Relaxed crystal structures

Mg5Tc2 (I4/mmm), relaxed in r2SCAN:
{"group": "I4/mmm", "cell": {"a": 3.084, "c": 28.028}, "sites": [["Mg", "2a", 0, 0, 0], ["Mg", "4e", 0, 0, 0.1619], ["Mg", "4e", 0, 0, 0.419], ["Tc", "4e", 0, 0, 0.2735]]}

Mg5Tc2 (P63/mmc), relaxed in r2SCAN:
{"group": "P6_3/mmc", "cell": {"a": 8.108, "c": 9.412}, "sites": [["Mg", "2a", 0, 0, 0], ["Mg", "6h", 0.4614, 0.9228, 0.25], ["Mg", "12k", 0.2027, 0.4054, 0.9581], ["Tc", "2d", "1/3", "2/3", 0.75], ["Tc", "6h", 0.1006, 0.2012, 0.25]]}

MgAl (P4/mmm), relaxed in r2SCAN:
{"group": "P4/mmm", "cell": {"a": 2.979, "c": 4.249}, "sites": [["Mg", "1a", 0, 0, 0], ["Al", "1d", 0.5, 0.5, 0.5]]}

Mg4Al3 (P6/mmm), relaxed in r2SCAN:
{"group": "P6/mmm", "cell": {"a": 5.367, "c": 5.58}, "sites": [["Mg", "2c", "1/3", "2/3", 0], ["Mg", "2e", 0, 0, 0.2481], ["Al", "3g", 0.5, 0, 0.5]]}

TmMg7 (I4/mmm), relaxed in r2SCAN:
{"group": "I4/mmm", "cell": {"a": 4.565, "c": 18.113}, "sites": [["Tm", "2a", 0, 0, 0], ["Mg", "2b", 0, 0, 0.5], ["Mg", "4e", 0, 0, 0.2456], ["Mg", "8g", 0, 0.5, 0.1291]]}

TmMg7 (Cmcm), relaxed in r2SCAN:
{"group": "Cmcm", "cell": {"a": 6.545, "b": 22.365, "c": 5.139}, "sites": [["Tm", "4c", 0, 0.2109, 0.25], ["Mg", "4c", 0, 0.4604, 0.25], ["Mg", "4c", 0, 0.7018, 0.25], ["Mg", "4c", 0, 0.9557, 0.25], ["Mg", "8g", 0.2487, 0.0801, 0.25], ["Mg", "8g", 0.2464, 0.3371, 0.25]]}

Sc7Mg5 (Cm), relaxed in r2SCAN:
{"group": "Cm", "cell": {"a": 16.689, "b": 3.294, "c": 11.951, "beta": 118.48}, "sites": [["Sc", "2a", 0, 0, 0], ["Sc", "2a", 0.0317, 0, 0.7518], ["Sc", "2a", 0.1627, 0, 0.5019], ["Sc", "2a", 0.198, 0, 0.2548], ["Sc", "2a", 0.3649, 0, 0.7508], ["Sc", "2a", 0.4977, 0, 0.5036], ["Sc", "2a", 0.833, 0, 0.5049], ["Mg", "2a", 0.3299, 0, 0.9979], ["Mg", "2a", 0.5277, 0, 0.2498], ["Mg", "2a", 0.6671, 0, 0.0039], ["Mg", "2a", 0.6962, 0, 0.7514], ["Mg", "2a", 0.8632, 0, 0.2496]]}
